Relaxed structures: Fm-3m Ca(110) on Cmcm Ca3VN3(001)

4 cells of Ca(110) on 2 of Ca3VN3(001), with [1-12] along [1-10]; the film is strained by +2.6% and −2.2% in the plane and +0.6% along its normal. The learned potential PET-MAD placed the film on the substrate, for up to three pairs of terminations. DFT then relaxed up to 6 Å on each side of the interface, with the rest of the substrate held and the rest of the film rigid, and the same atoms of each slab alone.

The interface (Ca78N54V18), relaxed in r2SCAN+rVV10:
150
Lattice="6.6825 0 0 -2.5646 13.1166 0 0 0 46.08" pbc="T T F"
Ca -0.473 5.895 6.929
Ca -1.755 12.453 6.929
N 2.615 1.21 7.008
V 4.241 2.006 6.961
Ca 0.593 2.573 7.025
N 4.715 3.75 7.015
Ca 2.987 5.477 7.026
N 1.333 7.768 7.008
V 2.958 8.565 6.961
Ca -0.689 9.132 7.025
N 3.433 10.308 7.015
Ca 1.704 12.035 7.026
N 5.641 0.854 7.068
N 4.358 7.412 7.068
Ca 2.461 1.125 9.441
N 0.662 2.843 9.447
Ca 4.768 3.931 9.441
V 1.119 4.583 9.403
N 2.737 5.366 9.446
N -0.28 5.736 9.407
Ca 1.178 7.684 9.441
N -0.62 9.401 9.447
Ca 3.486 10.489 9.441
V -0.163 11.142 9.403
N 1.455 11.924 9.446
N -1.562 12.294 9.407
Ca 5.797 0.731 9.469
Ca 4.515 7.289 9.469
N 5.67 0.833 11.926
N 2.647 1.195 11.926
V 4.271 1.986 11.926
Ca 0.625 2.636 11.926
N 4.736 3.732 11.926
Ca 2.934 5.439 11.926
Ca -0.419 5.847 11.926
N 4.388 7.391 11.926
N 1.364 7.753 11.926
V 2.989 8.544 11.926
Ca -0.657 9.194 11.926
N 3.453 10.29 11.926
Ca 1.651 11.997 11.926
Ca -1.701 12.406 11.926
Ca 5.819 0.711 14.45
Ca 2.467 1.12 14.45
N 0.665 2.827 14.45
Ca 4.775 3.923 14.45
V 1.129 4.573 14.45
N 2.754 5.364 14.45
N -0.27 5.725 14.45
Ca 4.537 7.269 14.45
Ca 1.184 7.678 14.45
N -0.618 9.385 14.45
Ca 3.492 10.481 14.45
V -0.153 11.131 14.45
N 1.471 11.922 14.45
N -1.553 12.283 14.45
N 5.67 0.833 16.973
N 2.647 1.195 16.973
V 4.271 1.986 16.973
Ca 0.625 2.636 16.973
N 4.736 3.732 16.973
Ca 2.934 5.439 16.973
Ca -0.419 5.847 16.973
N 4.388 7.391 16.973
N 1.364 7.753 16.973
V 2.989 8.544 16.973
Ca -0.657 9.194 16.973
N 3.453 10.29 16.973
Ca 1.651 11.997 16.973
Ca -1.701 12.406 16.973
Ca 5.819 0.711 19.496
Ca 2.467 1.12 19.496
N 0.665 2.827 19.496
Ca 4.775 3.923 19.496
V 1.129 4.573 19.496
N 2.754 5.364 19.496
N -0.27 5.725 19.496
Ca 4.537 7.269 19.496
Ca 1.184 7.678 19.496
N -0.618 9.385 19.496
Ca 3.492 10.481 19.496
V -0.153 11.131 19.496
N 1.471 11.922 19.496
N -1.553 12.283 19.496
N 5.67 0.833 22.019
N 2.647 1.195 22.019
V 4.271 1.986 22.019
Ca 0.625 2.636 22.019
N 4.736 3.732 22.019
Ca 2.934 5.439 22.019
Ca -0.419 5.847 22.019
N 4.388 7.391 22.019
N 1.364 7.753 22.019
V 2.989 8.544 22.019
Ca -0.657 9.194 22.019
N 3.453 10.29 22.019
Ca 1.651 11.997 22.019
Ca -1.701 12.406 22.019
Ca 2.486 1.11 24.495
Ca 4.685 3.926 24.539
N 2.668 5.38 24.492
Ca 4.555 7.284 24.475
Ca 1.198 7.647 24.522
N -0.567 9.385 24.512
Ca 3.54 10.481 24.538
V -0.104 11.13 24.545
Ca 5.84 0.734 24.562
N 0.647 2.798 24.598
V 1.058 4.554 24.555
N -0.334 5.699 24.59
N 1.53 11.899 24.589
N -1.512 12.274 24.554
N 4.355 7.45 26.812
N 2.717 1.12 26.899
Ca 2.759 5.638 26.868
Ca -0.595 9.119 26.906
V 4.25 1.999 27.04
Ca 0.825 2.585 27.103
V 3.051 8.62 27.088
Ca 1.746 11.974 27.068
Ca -1.579 12.495 27.061
N 5.714 0.895 27.165
N 4.384 3.811 27.181
Ca -0.715 5.723 27.213
N 1.421 7.79 27.163
N 3.662 10.345 27.222
Ca 3.619 3.853 29.499
Ca 1.27 7.516 29.526
Ca 4.356 10.321 29.545
Ca 5.544 0.831 29.621
Ca 2.124 0.703 31.3
Ca 0.216 4.145 31.27
Ca 4.435 7.168 31.467
Ca 1.42 10.656 31.48
Ca 5.502 0.787 33.35
Ca 3.34 3.976 33.364
Ca 0.992 7.335 33.421
Ca -1.663 10.556 33.397
Ca 2.174 0.746 35.348
Ca -0.137 4.025 35.348
Ca 4.233 7.304 35.348
Ca 1.922 10.583 35.348
Ca 5.511 0.745 37.293
Ca 3.2 4.024 37.293
Ca 0.888 7.303 37.293
Ca -1.424 10.582 37.293
Ca 2.172 0.743 39.202
Ca -0.14 4.022 39.202
Ca 4.231 7.301 39.202
Ca 1.919 10.58 39.202

The strained slab of Fm-3m Ca(110) alone (Ca24), relaxed in r2SCAN+rVV10:
24
Lattice="6.6825 0 0 -2.5646 13.1166 0 0 0 23.04" pbc="T T F"
Ca 5.537 0.762 6.684
Ca 3.205 4.025 6.692
Ca 0.899 7.309 6.688
Ca -1.421 10.581 6.684
Ca 2.185 0.751 8.582
Ca -0.137 4.034 8.585
Ca 4.236 7.31 8.583
Ca 1.923 10.593 8.579
Ca 5.527 0.752 10.513
Ca 3.21 4.029 10.514
Ca 0.901 7.311 10.513
Ca -1.415 10.588 10.512
Ca 2.185 0.749 12.502
Ca -0.127 4.028 12.502
Ca 4.244 7.307 12.502
Ca 1.932 10.586 12.502
Ca 5.522 0.748 14.447
Ca 3.21 4.027 14.447
Ca 0.898 7.306 14.447
Ca -1.413 10.585 14.447
Ca 2.182 0.746 16.356
Ca -0.129 4.025 16.356
Ca 4.241 7.304 16.356
Ca 1.929 10.583 16.356
